Relaxed surfaces of ZnCd3S4 (I-42m)

Miller indices refer to the conventional cell with roughly a = 5.8 Å, c = 11.5 Å. A slab's termination, or an adsorbate's site, needn't be the most stable one. Unless it was free, the lattice is the bulk crystal's, which may come from another functional.

A (110) slab (9 Cd, 12 S and 3 Zn atoms), relaxed in r2SCAN with the first 8 atoms held:
24
Lattice="7.0362 0 0 -2.3242 6.6412 0 0 0 24.682" pbc="T T F"
Cd 0 0 11.262
S 2.357 0.975 11.262
Zn 2.356 3.321 11.262
S 4.571 4.094 11.262
S 1.248 4.107 13.174
Cd 3.518 0 13.297
Cd -1.162 3.321 13.297
S 5.928 0.786 13.421
S 2.245 0.74 7.046
S 4.755 4.278 7.046
Cd 2.646 3.115 7.607
Zn -2.04 6.44 7.664
Cd 3.466 0.018 9.136
S 5.891 0.813 9.125
Cd 5.84 3.364 9.136
S 1.209 4.134 9.391
S 2.201 0.791 15.326
S 4.693 4.303 15.326
Zn 7.007 0.021 15.401
Cd 2.328 3.341 15.392
Cd -0.857 3.129 16.94
Cd 1.476 6.416 16.94
S 6.024 0.718 17.372
S 1.311 4.062 17.592

A (102) slab (18 Cd, 24 S and 6 Zn atoms), relaxed in r2SCAN:
48
Lattice="5.758 0 0 0 16.2585 0 0 0 24.7722" pbc="T T F"
S 1.427 6.101 7.065
S 1.388 10.303 7.147
S 1.332 14.078 7.164
S 1.622 1.99 7.27
Cd 0.296 8.179 7.739
Cd 0.305 4.017 7.765
Zn 0.315 12.173 7.808
Cd 0.304 16.232 7.769
Cd 2.778 6.078 9.191
Cd 2.804 10.157 9.229
Cd 2.809 14.209 9.197
Zn 2.803 2.003 9.253
S 4.345 12.186 9.292
S 4.166 0.089 9.384
S 4.145 3.935 9.37
S 4.291 8.103 9.5
S 1.439 2.015 11.208
S 1.281 6.182 11.298
S 1.277 10.018 11.319
Cd 5.664 4.044 11.433
Zn 5.678 8.097 11.418
S 1.488 14.194 11.426
Cd 5.697 12.181 11.464
Cd 5.684 16.215 11.456
Cd 2.785 1.991 13.339
Cd 2.805 6.078 13.316
S 4.367 8.1 13.346
Cd 2.818 10.113 13.309
Zn 2.799 14.197 13.354
S 4.156 12.275 13.453
S 4.16 16.112 13.474
S 4.317 4.02 13.564
S 1.412 14.19 15.273
S 1.266 2.1 15.403
S 1.287 5.946 15.388
Zn 5.682 4.033 15.519
S 1.466 10.107 15.481
Cd 5.683 12.136 15.543
Cd 5.688 8.085 15.575
Cd 5.657 16.215 15.581
Cd 3.184 2.018 17.007
Cd 3.183 6.062 17.003
Zn 3.194 10.121 16.965
Cd 3.175 14.114 17.034
S 4.501 4.045 17.502
S 4.211 8.216 17.608
S 4.267 11.99 17.625
S 4.306 16.193 17.707
